Relaxed structures from a DFT study of these cases:
- an O vacancy near the interface of amorphous Al2O3 on amorphous InGa3Zn2O8
- an O vacancy with added H near the interface of amorphous Al2O3 on amorphous InGa3Zn2O8

They can include metastable forms and reference structures, such as a clean host or a free molecule. Learned potentials proposed many of the starting structures, and made any amorphous part.

A periodic cell (Al52Ga30HIn10O157Zn20, charge +1), relaxed in r2SCAN:
270
Lattice="11 0 0 0 11 0 0 0 25.3497" pbc="T T T"
O 7.835 9.362 0.209
Ga 8.307 3.891 0.253
O 0.275 9.908 0.281
In 2.5 3.903 0.438
Zn 7.484 0.296 0.626
Zn 3.597 0.647 0.694
O 5.564 7.204 0.664
Ga 9.572 9.097 0.899
Ga 5.521 5.249 0.951
Ga 3.46 7.362 0.995
O 3.669 5.476 1.144
O 8.95 5.464 1.072
O 5.805 3.198 1.197
In 10.984 6.202 1.215
O 1.523 7.73 1.177
O 8.979 2.812 1.601
O 3.003 2.276 1.662
Zn 10.918 2.864 1.695
O 3.313 10.038 1.702
O 0.366 0.989 1.777
Zn 1.449 9.691 1.89
O 8.98 10.55 2.098
O 6.256 0.332 2.159
O 0.79 4.465 2.27
O 9.855 7.79 2.289
Ga 6.026 2.076 2.595
Zn 8.282 6.379 2.682
O 6.011 5.519 2.78
O 3.953 7.785 2.809
O 7.265 7.964 3.098
Ga 10.273 0.357 3.151
Zn 8.703 3.621 3.282
Ga 2.829 1.982 3.439
Ga 5.635 7.273 3.426
Ga 3.879 9.801 3.43
In 7.299 9.989 3.413
O 0.387 9.824 3.579
O 4.647 2.527 3.845
O 0.947 6.728 3.84
O 7.262 2.42 3.934
Zn 4.778 4.565 3.878
Ga 10.701 8.071 3.917
Ga 1.253 4.817 4.014
O 2.914 0.305 4.093
O 8.748 5.234 4.223
O 9.989 1.863 4.255
Zn 2.787 7.117 4.347
O 5.452 9.674 4.37
O 1.726 2.914 4.534
O 3.088 5.186 4.584
O 8.691 10.664 4.863
O 2.993 8.88 5.071
Zn 1.641 10.319 5.087
Ga 8.306 1.49 5.192
O 5.22 7.146 5.259
Ga 5.529 2.419 5.524
O 5.934 4.244 5.571
O 10.052 8.02 5.606
O 0.492 4.705 5.743
Zn 10.748 2.889 5.801
Ga 4.679 8.822 5.99
O 6.675 1.098 6.11
In 7.852 4.991 6.105
O 8.756 2.894 6.446
In 2.451 3.875 6.419
Zn 4.869 5.744 6.517
Zn 10.781 6.345 6.526
In 9.115 9.563 6.638
O 0.594 10.375 6.645
O 4.073 2.452 6.681
O 4.585 10.426 6.994
O 7.109 9.113 7.172
O 1.022 2.506 7.4
O 9.182 5.807 7.399
O 1.311 7.135 7.422
Ga 6.358 10.79 7.474
Zn 1.623 0.642 7.678
O 3.487 5.124 7.66
Ga 0.885 8.835 7.712
O 6.405 5.774 7.751
O 4.31 8.017 7.835
O 8.798 0.262 7.997
Ga 4.467 2.001 8.403
In 8.109 2.263 8.389
O 10.159 9.009 8.482
Zn 2.875 6.719 8.585
O 6.169 1.291 8.663
In 6.267 7.761 8.74
Ga 3.936 9.778 8.683
O 2.099 9.567 8.836
O 3.203 0.801 8.876
Ga 0.467 2.769 9.171
Ga 5.758 4.783 9.24
Zn 8.949 5.245 9.193
O 9.768 3.315 9.369
O 7.376 3.927 9.549
O 5.659 9.797 9.505
O 0.313 0.889 9.581
O 4.56 3.366 9.645
Ga 9.655 10.946 9.659
O 7.935 7.256 9.9
Ga 9.626 7.953 9.897
O 1.625 3.941 9.996
O 5.225 6.3 10.085
O 10.364 6.324 10.2
Zn 1.946 0.037 10.281
Zn 6.366 0.352 10.512
O 8.307 1.082 10.466
O 2.587 6.878 10.547
Ga 3.188 3.402 10.877
O 9.768 9.529 10.959
In 1.039 5.651 11.132
O 3.142 9.913 11.243
In 8.827 2.936 11.354
O 2.548 1.795 11.563
Ga 4.17 6.635 11.64
Zn 7.531 6.527 11.693
O 5.45 1.151 12.023
O 10.744 3.147 12.115
O 3.585 4.755 12.076
H 0.037 0.366 12.176
O 8.231 4.762 12.169
Zn 3.757 0.375 12.45
O 5.843 7.162 12.433
Ga 0.886 1.62 12.457
Ga 2.267 9.026 12.579
Ga 9.771 9.119 12.785
O 8.333 7.995 12.948
O 0.534 8.293 12.964
O 3.35 7.642 13.125
O 0.579 5.494 13.164
O 8.254 1.772 13.436
Ga 6.384 1.74 13.471
O 2.186 10.665 13.545
Ga 6.589 8.389 13.6
O 6.215 3.595 13.668
Zn 4.375 4.233 13.72
Al 0.053 3.909 13.798
Al 7.842 4.355 13.823
O 6.431 10.178 13.906
O 1.194 2.518 13.985
Al 0.667 6.934 14.167
O 9.739 10.155 14.334
O 9.431 3.973 14.584
Ga 9.243 0.934 14.807
O 7.466 5.756 14.823
Al 3.702 7.508 14.947
O 4.238 5.74 15.007
O 5.532 1.447 15.168
O 2.025 6.725 15.23
O 10.284 7.27 15.194
O 5.801 7.703 15.209
Al 2.121 10.41 15.3
O 3.304 3.435 15.389
O 3.428 9.23 15.351
Al 6.323 10.882 15.49
O 0.784 4.222 15.684
Al 5.861 5.909 15.727
Al 1.447 2.458 15.754
Al 2.502 5.065 15.78
Al 8.747 6.559 15.812
Al 10.003 9.013 15.757
O 10.464 1.877 15.909
O 7.968 0.329 16.05
O 2.331 0.97 16.032
O 8.364 8.321 16.146
O 0.648 9.665 16.076
Al 4.769 2.763 16.192
Al 9.792 3.561 16.381
O 5.813 4.207 16.513
O 5.713 9.8 16.694
Al 6.707 8.3 16.82
O 9.025 5.182 16.923
O 8.097 2.864 16.974
O 4.063 7.502 17.082
Al 4.095 9.25 17.06
O 6.818 6.439 17.213
Al 7.35 4.424 17.391
O 2.571 5.21 17.539
Al 7.961 1.228 17.6
O 4.335 1.994 17.685
O 1.566 2.579 17.725
O 2.833 10.216 17.653
Al 1.102 9.613 17.85
Al 2.704 1.048 17.923
O 10.373 3.489 18.183
Al 2.836 6.856 18.151
O 1.456 7.929 18.235
O 10.305 9.128 18.306
O 6.545 0.622 18.41
Al 1.247 4.307 18.392
O 9.411 0.855 18.518
Al 10.963 1.819 18.545
O 0.924 0.252 18.595
O 0.206 5.732 18.611
O 6.966 8.547 18.558
Al 9.546 5.06 18.968
Al 7.331 6.835 19.001
Al 10.815 7.447 19.014
O 7.581 4.763 19.108
O 9.072 6.845 19.112
Al 5.163 1.551 19.243
Al 9.529 10.303 19.413
O 4.668 9.328 19.473
Al 6.409 9.994 19.553
O 3.39 0.954 19.673
O 3.496 6.733 19.761
O 1.966 4.237 20.09
O 6.004 6.41 20.101
O 6.043 2.847 20.188
O 0.526 1.941 20.251
O 8.038 10.248 20.28
Al 1.054 0.191 20.493
Al 6.197 4.648 20.543
Al 4.911 7.814 20.528
O 5.639 0.399 20.642
O 2.135 9.751 20.588
O 9.879 4.704 20.684
O 0.24 7.475 20.736
Al 3.829 10.47 20.657
O 10.509 10.38 20.835
Al 3.012 5.478 20.87
Al 1.393 3.02 21.27
O 6.308 8.749 21.305
O 4.441 4.572 21.397
Al 1.776 8.172 21.546
Al 6.652 1.687 21.554
Al 0.13 5.805 21.588
O 3.668 8.22 21.827
O 8.331 2.365 21.943
Al 7.67 9.646 21.907
O 7.256 4.882 22.027
O 1.885 6.258 21.971
Al 8.922 4.207 22.101
O 1.071 0.463 22.291
O 2.766 2.45 22.276
O 0.507 3.99 22.407
O 3.936 10.906 22.499
Al 10.685 10.232 22.627
Al 4.211 3.379 22.68
O 9.146 9.078 22.737
O 7.077 0.143 22.783
O 9.836 5.967 22.83
O 5.69 2.442 22.868
O 0.886 8.871 23.043
Al 2.547 0.831 23.069
O 5.063 6.406 23.345
Al 6.627 5.772 23.427
Al 4.256 7.913 23.441
Al 9.31 7.473 23.539
Al 5.417 10.819 23.503
Al 8.728 1.713 23.556
O 10.039 0.55 23.925
O 9.318 3.583 23.916
O 7.624 7.133 23.987
O 5.476 9.127 24.036
Al 0.088 3.974 24.078
O 4.096 3.49 24.441
O 2.956 8.036 24.617
O 2.153 0.552 24.724
Al 5.734 2.582 24.771
O 6.685 4.612 24.82
Al 1.132 8.411 24.777
O 5.175 0.839 24.923
O 7.558 1.952 24.878
O 0.959 5.188 24.976
O 10.334 7.719 24.97
Al 6.626 8.203 25.027
O 0.58 2.616 25.1
Al 0.455 0.764 25.264

A periodic cell (Al52Ga30HIn10O157Zn20, charge +2, net moment 1 μB), relaxed in r2SCAN:
270
Lattice="11 0 0 0 11 0 0 0 25.3497" pbc="T T T"
Ga 8.321 3.924 0.248
O 7.842 9.387 0.219
O 0.284 9.931 0.286
In 2.501 3.929 0.436
Zn 7.473 0.314 0.619
Zn 3.598 0.719 0.706
O 5.576 7.211 0.671
Ga 5.529 5.256 0.931
Ga 9.579 9.13 0.913
Ga 3.456 7.37 0.983
O 8.953 5.499 1.091
O 5.798 3.229 1.186
O 3.676 5.492 1.167
In 10.994 6.224 1.244
O 1.53 7.757 1.195
O 8.997 2.863 1.607
O 2.995 2.33 1.693
Zn 10.939 2.896 1.718
O 3.306 10.131 1.735
O 0.388 1.018 1.774
Zn 1.457 9.724 1.9
O 9.002 10.585 2.11
O 6.27 0.387 2.168
O 0.792 4.5 2.326
O 9.879 7.832 2.317
Ga 6.063 2.134 2.596
Zn 8.309 6.469 2.685
O 6.042 5.543 2.757
O 3.97 7.852 2.764
O 7.262 8.048 3.039
Ga 10.306 0.393 3.148
Zn 8.695 3.775 3.232
Ga 5.651 7.309 3.317
Ga 3.9 9.915 3.442
In 7.317 10.056 3.424
Ga 2.839 2.042 3.471
O 0.407 9.863 3.618
O 4.671 2.595 3.844
Zn 4.782 4.624 3.843
O 7.314 2.526 3.903
O 0.966 6.761 3.858
Ga 10.723 8.104 3.948
Ga 1.282 4.866 4.068
O 2.913 0.38 4.157
O 8.784 5.344 4.24
O 10.08 1.889 4.268
Zn 2.813 7.172 4.251
O 5.464 9.82 4.408
O 1.773 2.992 4.599
O 3.139 5.26 4.651
O 8.684 10.731 4.894
O 3.001 8.918 5.024
Ga 8.386 1.602 5.142
Zn 1.649 10.336 5.123
O 5.265 7.251 5.166
Ga 5.545 2.543 5.516
O 5.966 4.343 5.572
O 10.128 8.076 5.661
Zn 10.789 2.976 5.828
O 0.582 4.79 5.837
Ga 4.653 8.86 5.936
O 6.728 1.246 6.053
In 7.895 5.096 6.13
O 8.815 2.994 6.422
Zn 4.896 5.872 6.398
In 2.518 3.933 6.489
Zn 10.854 6.426 6.625
O 4.116 2.47 6.715
In 9.224 9.654 6.656
O 0.833 10.321 6.822
O 4.611 10.447 6.99
Ga 6.384 10.876 7.215
O 7.216 9.264 7.337
O 1.041 2.583 7.48
O 9.232 5.875 7.459
Zn 1.672 0.767 7.696
O 3.712 5.122 7.738
O 6.404 6.01 7.673
O 1.352 7.125 7.683
O 4.301 8.082 7.777
O 9.108 0.418 7.903
Ga 1.026 8.857 7.98
Ga 4.539 1.94 8.416
In 8.14 2.27 8.35
O 10.214 9.067 8.549
O 6.221 1.156 8.62
Zn 3.022 6.732 8.689
Ga 3.969 9.803 8.675
In 6.232 7.857 8.772
O 3.256 0.723 8.862
Ga 5.546 4.838 8.947
O 7.217 3.979 9.203
Zn 8.851 5.16 9.166
Ga 0.432 2.724 9.25
O 2.225 9.413 9.261
O 9.732 3.294 9.542
O 4.551 3.312 9.634
Ga 9.794 10.908 9.602
O 0.422 0.877 9.734
O 4.932 6.309 9.946
Ga 9.568 7.982 9.894
O 5.392 9.659 9.917
O 7.838 7.44 9.98
O 1.58 3.903 10.108
O 10.117 6.291 10.324
Zn 2.17 0.096 10.426
Zn 6.499 0.259 10.405
O 8.364 0.939 10.403
O 2.351 6.904 10.726
Ga 3.211 3.333 10.875
O 9.899 9.52 10.996
In 0.819 5.548 11.123
O 2.629 1.72 11.532
In 8.881 2.658 11.482
Zn 7.831 6.376 11.623
Ga 4.414 6.349 11.728
O 5.533 1.01 11.934
O 2.896 9.951 11.896
Ga 2.231 8.25 11.992
O 3.646 4.641 12.101
O 8.285 4.553 12.133
O 6.078 6.783 12.424
Zn 4.728 10.296 12.372
O 10.697 2.624 12.451
Ga 1.259 1.651 12.715
Ga 9.835 9.042 12.766
O 0.564 8.122 12.941
H 2.027 10.495 12.892
O 3.596 7.504 13.016
O 8.428 7.873 12.954
O 0.369 5.365 13.158
O 8.148 1.669 13.399
Ga 6.282 1.826 13.363
O 1.35 10.955 13.531
Ga 6.678 8.084 13.594
O 6.154 3.63 13.669
O 6.175 9.915 13.723
Zn 4.24 4.118 13.821
Al 7.811 4.348 13.807
Al 0.013 3.791 13.914
O 1.538 2.828 14.022
Al 0.527 6.801 14.175
O 9.669 10.088 14.289
O 9.36 3.936 14.612
Ga 9.217 0.898 14.736
O 7.439 5.756 14.803
Al 3.651 7.468 14.859
O 4.194 5.684 15.046
O 5.49 1.385 15.062
O 1.99 6.655 15.084
O 3.204 9.29 15.075
O 5.721 7.635 15.161
Al 1.835 10.441 15.213
O 10.218 7.223 15.261
Al 6.282 10.806 15.295
O 3.322 3.422 15.568
O 10.48 1.877 15.717
Al 5.835 5.835 15.724
Al 9.894 8.98 15.745
Al 1.565 2.516 15.807
O 0.726 4.221 15.787
Al 2.493 5.08 15.817
O 7.904 0.245 15.94
Al 8.663 6.522 15.888
O 2.281 0.927 15.99
O 8.251 8.309 16.1
O 0.506 9.666 16.111
Al 4.806 2.674 16.217
Al 9.773 3.505 16.387
O 5.834 4.132 16.51
O 5.614 9.793 16.529
Al 3.952 9.325 16.743
Al 6.591 8.29 16.799
O 8.953 5.106 16.938
O 3.913 7.59 16.91
O 8.09 2.748 16.96
O 6.759 6.441 17.188
Al 7.345 4.287 17.423
Al 7.929 1.101 17.546
O 2.541 5.267 17.556
O 2.788 10.168 17.619
O 4.34 1.883 17.675
O 1.573 2.558 17.734
Al 2.683 0.99 17.944
Al 1.042 9.592 17.869
Al 2.827 6.924 18.137
O 10.342 3.433 18.18
O 1.397 7.91 18.224
O 10.262 9.102 18.348
O 6.525 0.54 18.395
Al 1.224 4.312 18.382
O 9.404 0.79 18.46
O 6.894 8.552 18.518
O 0.92 0.239 18.608
Al 10.945 1.793 18.585
O 0.145 5.703 18.598
Al 9.499 5.032 18.978
Al 7.281 6.839 18.973
Al 10.77 7.42 19.02
O 7.552 4.715 19.109
O 9.019 6.824 19.07
Al 5.153 1.498 19.26
Al 9.505 10.281 19.441
O 4.664 9.317 19.563
Al 6.38 9.976 19.567
O 3.372 0.912 19.685
O 3.499 6.751 19.732
O 1.95 4.235 20.072
O 5.984 6.394 20.084
O 6.019 2.828 20.173
O 0.518 1.933 20.27
O 8.013 10.207 20.289
Al 1.048 0.18 20.518
Al 6.176 4.634 20.541
Al 4.911 7.807 20.565
O 2.102 9.724 20.593
O 5.648 0.394 20.66
O 9.853 4.7 20.692
O 0.201 7.461 20.737
Al 3.802 10.432 20.693
Al 3.001 5.486 20.834
O 10.485 10.406 20.855
Al 1.391 3.028 21.272
O 4.425 4.58 21.38
O 6.325 8.687 21.358
Al 6.642 1.684 21.564
Al 0.114 5.798 21.594
Al 1.751 8.158 21.557
O 3.648 8.211 21.845
O 8.321 2.368 21.948
O 1.876 6.259 21.942
Al 7.66 9.632 21.933
O 7.24 4.888 22.021
Al 8.899 4.205 22.109
O 1.08 0.451 22.307
O 2.765 2.457 22.272
O 0.513 4.007 22.408
O 3.93 10.903 22.513
Al 10.676 10.238 22.648
Al 4.203 3.399 22.679
O 7.068 0.142 22.795
O 9.835 5.971 22.848
O 9.147 9.088 22.759
O 5.684 2.462 22.865
Al 2.551 0.845 23.079
O 0.869 8.861 23.052
Al 6.628 5.793 23.42
O 5.054 6.406 23.357
Al 4.256 7.919 23.452
Al 5.411 10.824 23.52
Al 8.73 1.725 23.564
Al 9.317 7.482 23.558
O 10.044 0.569 23.933
O 9.319 3.596 23.912
O 7.625 7.148 23.995
Al 0.087 4.006 24.08
O 5.471 9.135 24.058
O 4.095 3.515 24.44
O 2.951 8.048 24.623
O 2.16 0.591 24.736
Al 5.741 2.603 24.764
O 6.7 4.627 24.807
Al 1.126 8.426 24.791
O 5.176 0.863 24.927
O 7.56 1.971 24.883
O 0.958 5.216 24.993
O 10.332 7.736 24.995
Al 6.637 8.22 25.04
O 0.581 2.65 25.106
Al 0.461 0.795 25.268

A periodic cell (Al52Ga30HIn10O157Zn20, charge +2, net moment 1 μB), relaxed in r2SCAN:
270
Lattice="11 0 0 0 11 0 0 0 25.3497" pbc="T T T"
Ga 8.285 3.906 0.244
O 7.815 9.365 0.204
O 0.258 9.909 0.276
In 2.486 3.907 0.435
Zn 7.456 0.296 0.622
O 5.537 7.204 0.631
Zn 3.568 0.666 0.695
Ga 5.506 5.254 0.945
Ga 9.554 9.105 0.894
Ga 3.454 7.368 0.974
O 3.654 5.48 1.143
O 8.933 5.478 1.063
O 5.792 3.21 1.188
In 10.974 6.21 1.221
O 1.518 7.735 1.167
O 8.96 2.828 1.59
O 2.984 2.29 1.672
Zn 10.904 2.867 1.697
O 3.293 10.056 1.703
O 0.35 0.992 1.771
Zn 1.432 9.694 1.886
O 8.967 10.555 2.095
O 6.249 0.354 2.173
O 0.764 4.472 2.288
O 9.851 7.805 2.292
Ga 6.022 2.1 2.593
Zn 8.271 6.415 2.659
O 6.005 5.539 2.772
O 3.953 7.802 2.792
Ga 10.264 0.36 3.146
O 7.25 7.99 3.083
Zn 8.689 3.678 3.247
Ga 5.628 7.291 3.425
Ga 3.871 9.831 3.423
In 7.293 10.009 3.421
Ga 2.823 2 3.451
O 0.383 9.838 3.59
O 4.643 2.562 3.845
O 0.935 6.738 3.838
O 7.258 2.473 3.929
Zn 4.764 4.595 3.865
Ga 10.694 8.085 3.924
Ga 1.243 4.834 4.026
O 2.909 0.325 4.109
O 10.004 1.883 4.241
O 8.762 5.279 4.202
Zn 2.779 7.131 4.295
O 5.438 9.693 4.374
O 1.724 2.936 4.554
O 3.086 5.208 4.596
O 8.7 10.695 4.856
O 2.97 8.882 5.056
Zn 1.634 10.334 5.101
Ga 8.326 1.533 5.161
O 5.226 7.17 5.265
Ga 5.552 2.474 5.507
O 5.947 4.299 5.572
O 10.089 8.05 5.631
Zn 10.783 2.9 5.781
O 0.508 4.737 5.774
Ga 4.636 8.833 5.974
O 6.692 1.139 6.08
In 7.874 5.034 6.078
O 8.767 2.945 6.419
In 2.47 3.899 6.431
Zn 4.874 5.768 6.522
Zn 10.813 6.384 6.556
In 9.18 9.627 6.644
O 4.111 2.494 6.688
O 0.653 10.357 6.704
O 4.574 10.44 6.981
O 7.17 9.184 7.208
O 1.046 2.514 7.402
O 9.176 5.864 7.39
Ga 6.344 10.823 7.389
O 1.288 7.129 7.601
O 3.503 5.146 7.691
Zn 1.615 0.642 7.77
O 6.404 5.824 7.782
O 4.292 8.052 7.827
Ga 0.926 8.857 7.821
O 8.962 0.348 7.964
In 8.14 2.274 8.344
Ga 4.508 2.018 8.399
O 10.172 9.057 8.525
O 6.21 1.283 8.634
Zn 2.939 6.749 8.639
In 6.258 7.819 8.728
Ga 3.942 9.819 8.692
O 3.253 0.811 8.888
O 2.119 9.589 8.978
Ga 0.477 2.781 9.153
Ga 5.73 4.828 9.235
Zn 8.942 5.265 9.158
O 9.777 3.346 9.362
O 5.638 9.785 9.534
O 4.589 3.376 9.648
O 7.367 3.952 9.563
O 0.397 0.93 9.65
Ga 9.746 10.979 9.651
O 7.901 7.32 9.913
Ga 9.602 7.997 9.909
O 1.636 3.93 10.044
O 5.017 6.335 10.018
O 10.283 6.342 10.258
Zn 2.144 0.188 10.45
O 8.341 1.09 10.428
Zn 6.406 0.34 10.479
O 2.43 7.008 10.774
Ga 3.231 3.375 10.899
O 9.812 9.566 10.986
In 0.924 5.567 11.161
In 8.679 2.973 11.282
O 3.24 9.846 11.342
O 2.731 1.787 11.621
Ga 4.267 6.525 11.733
Zn 7.678 6.543 11.697
H 0.202 2.651 11.834
O 5.522 1.017 12.041
Ga 2.266 8.491 12.041
O 10.632 3.396 12.068
O 3.613 4.739 12.088
O 8.253 4.772 12.194
O 5.946 7.008 12.44
Ga 9.823 9.123 12.788
Zn 4.309 10.623 12.809
Ga 1.563 1.075 12.888
O 0.578 8.252 12.926
O 8.344 8.04 12.964
O 3.48 7.609 13.141
O 0.602 5.49 13.216
Ga 6.371 1.782 13.442
O 8.249 1.762 13.405
O 6.215 3.613 13.647
Ga 6.583 8.272 13.62
O 2.442 10.718 13.706
Zn 4.354 4.199 13.754
Al 7.842 4.359 13.837
Al 0.05 3.919 13.861
O 6.07 10.046 13.861
O 1.08 2.45 13.965
Al 0.69 6.947 14.197
O 9.764 10.155 14.336
O 9.414 3.943 14.603
Ga 9.227 0.932 14.782
O 7.471 5.753 14.833
O 4.238 5.722 15.032
Al 3.73 7.51 14.994
O 5.492 1.426 15.126
O 2.047 6.729 15.249
O 10.287 7.263 15.198
O 5.815 7.66 15.234
O 3.299 3.414 15.35
O 3.524 9.197 15.446
Al 2.225 10.353 15.451
Al 6.215 10.832 15.455
O 0.797 4.205 15.644
Al 1.359 2.434 15.778
Al 2.514 5.049 15.774
Al 5.858 5.876 15.751
Al 8.752 6.541 15.833
Al 10.014 9.002 15.777
O 10.425 1.862 15.932
O 7.889 0.3 15.959
O 2.284 0.99 16.059
O 8.365 8.308 16.142
O 0.662 9.63 16.082
Al 4.741 2.733 16.183
Al 9.712 3.516 16.409
O 5.797 4.173 16.512
O 5.728 9.767 16.723
Al 6.716 8.272 16.831
O 8.998 5.148 16.93
O 8.047 2.823 16.964
O 4.087 7.453 17.144
O 6.819 6.405 17.228
Al 4.144 9.207 17.281
Al 7.321 4.392 17.412
O 2.553 5.17 17.535
Al 7.915 1.169 17.551
O 2.789 10.215 17.586
O 4.305 1.977 17.678
O 1.516 2.577 17.737
Al 2.661 1.052 17.927
Al 1.076 9.586 17.864
O 10.314 3.457 18.191
Al 2.816 6.81 18.154
O 1.449 7.905 18.244
O 10.283 9.095 18.291
O 6.513 0.596 18.397
Al 1.231 4.287 18.407
O 9.374 0.804 18.465
Al 10.914 1.795 18.549
O 0.894 0.236 18.591
O 0.183 5.703 18.592
O 6.971 8.516 18.566
Al 9.526 5.028 18.98
Al 7.318 6.802 19.013
Al 10.799 7.414 19.012
O 7.563 4.728 19.123
O 9.058 6.814 19.115
Al 5.134 1.524 19.235
O 4.618 9.299 19.347
Al 9.502 10.275 19.399
Al 6.394 9.965 19.546
O 3.354 0.927 19.66
O 3.468 6.703 19.771
O 1.936 4.226 20.102
O 5.979 6.38 20.095
O 0.486 1.927 20.25
O 6.016 2.809 20.187
O 8.016 10.254 20.274
Al 1.028 0.178 20.485
Al 6.168 4.615 20.548
Al 4.877 7.78 20.488
O 5.587 0.352 20.617
O 2.106 9.734 20.557
O 9.869 4.685 20.693
O 0.224 7.448 20.73
Al 3.805 10.442 20.653
O 10.486 10.357 20.818
Al 2.99 5.456 20.89
O 6.259 8.768 21.219
Al 1.356 3.003 21.275
O 4.42 4.541 21.393
Al 1.748 8.165 21.535
Al 6.628 1.652 21.552
Al 0.118 5.791 21.605
O 3.658 8.258 21.785
O 8.305 2.353 21.944
Al 7.629 9.633 21.892
O 7.23 4.869 22.023
O 1.877 6.264 21.984
Al 8.894 4.197 22.1
O 1.044 0.446 22.279
O 2.735 2.433 22.269
O 0.503 3.995 22.417
O 3.904 10.9 22.495
Al 10.651 10.224 22.616
Al 4.185 3.35 22.676
O 9.108 9.07 22.721
O 7.028 0.125 22.755
O 9.816 5.962 22.834
O 5.66 2.409 22.863
O 0.855 8.864 23.03
Al 2.515 0.819 23.063
O 5.037 6.418 23.286
Al 6.596 5.775 23.411
Al 4.234 7.924 23.409
Al 9.288 7.47 23.538
Al 5.382 10.826 23.502
Al 8.722 1.726 23.56
O 10.018 0.546 23.918
O 9.3 3.582 23.91
O 7.596 7.137 23.967
O 5.466 9.126 24.002
Al 0.069 3.979 24.084
O 4.078 3.482 24.435
O 2.94 8.044 24.593
O 2.129 0.554 24.721
Al 5.716 2.575 24.767
O 6.663 4.621 24.806
Al 1.113 8.414 24.768
O 5.157 0.832 24.934
O 7.536 1.948 24.869
O 0.942 5.191 24.985
O 10.312 7.723 24.968
Al 6.608 8.21 25.011
O 0.558 2.618 25.099
Al 0.433 0.765 25.261
